Relaxed surfaces of ZrTiS6 (Pm)

Miller indices refer to the conventional cell with roughly a = 5.1 Å, b = 3.5 Å, c = 9.1 Å, beta = 96.5°. A slab's termination, or an adsorbate's site, needn't be the most stable one. Unless it was free, the lattice is the bulk crystal's, which may come from another functional.

A (001) slab (12 S, 2 Ti and 2 Zr atoms), relaxed in r2SCAN+rVV10 with the first 6 atoms held:
16
Lattice="3.5109 0 0 0 5.0598 0 0 0 29.6686" pbc="T T F"
Ti 1.755 2.516 11.854
S 0 1.499 13.337
S 0 3.554 13.308
S 1.755 4.971 16.331
S 1.755 2.875 16.381
Zr 0 3.947 17.959
S 1.755 1.02 7.512
S 1.755 4.007 7.517
Zr 0 5.047 9.119
S 0 2.516 10.086
S 1.755 5.049 11.004
S 0 1.417 18.925
S 1.755 3.948 19.844
Ti 1.755 1.417 20.69
S 0 0.399 22.165
S 0 2.433 22.168

A (001) slab (18 S, 3 Ti and 3 Zr atoms), relaxed in r2SCAN+rVV10 with the first 8 atoms held:
24
Lattice="3.5109 0 0 0 5.0598 0 0 0 38.5001" pbc="T T F"
S 1.755 4.971 16.331
S 1.755 2.875 16.381
Zr 0 3.947 17.959
S 0 1.415 18.911
S 1.755 3.949 19.847
Ti 1.755 1.415 20.685
S 0 2.452 22.14
S 0 0.398 22.169
S 1.755 1.068 7.481
S 1.755 4.055 7.482
Zr 0 0.032 9.086
S 0 2.561 10.05
S 1.755 0.033 10.97
Ti 1.755 2.56 11.815
S 0 1.552 13.302
S 0 3.585 13.278
S 1.755 1.737 25.239
S 1.755 3.81 25.203
Zr 0 2.791 26.826
S 0 0.26 27.789
S 1.755 2.792 28.709
Ti 1.755 0.26 29.554
S 0 1.277 31.031
S 0 4.304 31.032

A (001) slab (12 S, 2 Ti and 2 Zr atoms), relaxed in r2SCAN+rVV10 with the first 6 atoms held:
16
Lattice="3.5235 0 0 0 5.0794 0 0 0 29.6709" pbc="T T F"
Ti 1.762 2.518 11.841
S 0 1.512 13.323
S 0 3.544 13.298
S 1.762 4.934 16.348
S 1.762 2.861 16.385
Zr 0 3.916 17.97
S 1.762 1.015 7.518
S 1.762 4.021 7.52
Zr 0 5.06 9.12
S 0 2.52 10.079
S 1.762 5.062 11
S 0 1.376 18.928
S 1.762 3.917 19.848
Ti 1.762 1.376 20.689
S 0 0.36 22.164
S 0 2.394 22.163

A (10-3) slab (24 S, 4 Ti and 4 Zr atoms), relaxed in r2SCAN+rVV10 with the first 17 atoms held:
32
Lattice="3.5235 0 0 0 16.6403 0 0 0 30.4622" pbc="T T F"
Zr 0 3.767 12.945
S 0 12.575 12.901
S 0 1.11 13.487
S 1.762 5.503 13.726
S 0 10.868 14.003
S 1.762 15.105 14.057
Ti 1.762 12.511 14.692
S 1.762 3.767 14.86
S 0 8.273 15.602
Zr 0 16.105 15.646
S 0 13.449 16.188
S 1.762 1.201 16.427
S 0 6.566 16.704
S 1.762 10.803 16.758
Ti 1.762 8.209 17.393
S 1.762 16.106 17.561
Zr 0 11.803 18.347
S 0 4.842 7.762
S 0 2.928 8.473
Ti 1.762 4.387 9.542
S 0 0.259 10.214
S 0 5.431 10.845
S 0 15.157 11.262
S 1.762 2.708 11.377
Ti 1.762 0.15 12.001
S 0 9.181 18.871
S 1.762 13.517 19.198
S 1.762 6.42 19.368
S 1.762 11.73 20.251
Zr 0 7.47 20.826
S 1.762 9.029 21.957
S 1.762 7.096 22.726

A (102) slab (24 S, 4 Ti and 4 Zr atoms), relaxed in r2SCAN+rVV10 with the first 12 atoms held:
32
Lattice="3.5235 0 0 0 14.3544 0 0 0 28.6433" pbc="T T F"
S 1.762 5.806 11.879
Zr 0 4.004 12.528
Ti 1.762 0.327 13.102
S 0 12.975 13.649
S 1.762 8.15 13.761
S 1.762 2.849 14.008
S 0 5.416 14.843
S 0 0.236 14.882
S 1.762 9.806 15.009
Zr 0 8.004 15.659
Ti 1.762 4.327 16.233
S 0 2.62 16.78
S 1.762 0.053 7.479
S 0 11.752 8.577
S 1.762 1.744 8.687
Zr 0 14.318 9.37
Ti 1.762 10.912 10.021
S 0 9.084 10.269
S 1.762 4.152 10.627
S 1.762 13.233 10.924
S 0 1.415 11.706
S 0 10.478 11.76
S 1.762 12.282 16.945
S 1.762 6.855 17.149
S 0 9.408 17.94
S 0 4.232 18.022
S 1.762 13.755 18.413
Zr 0 11.851 18.813
Ti 1.762 8.386 19.386
S 0 6.69 19.958
S 1.762 10.886 20.331
S 0 8.337 21.157
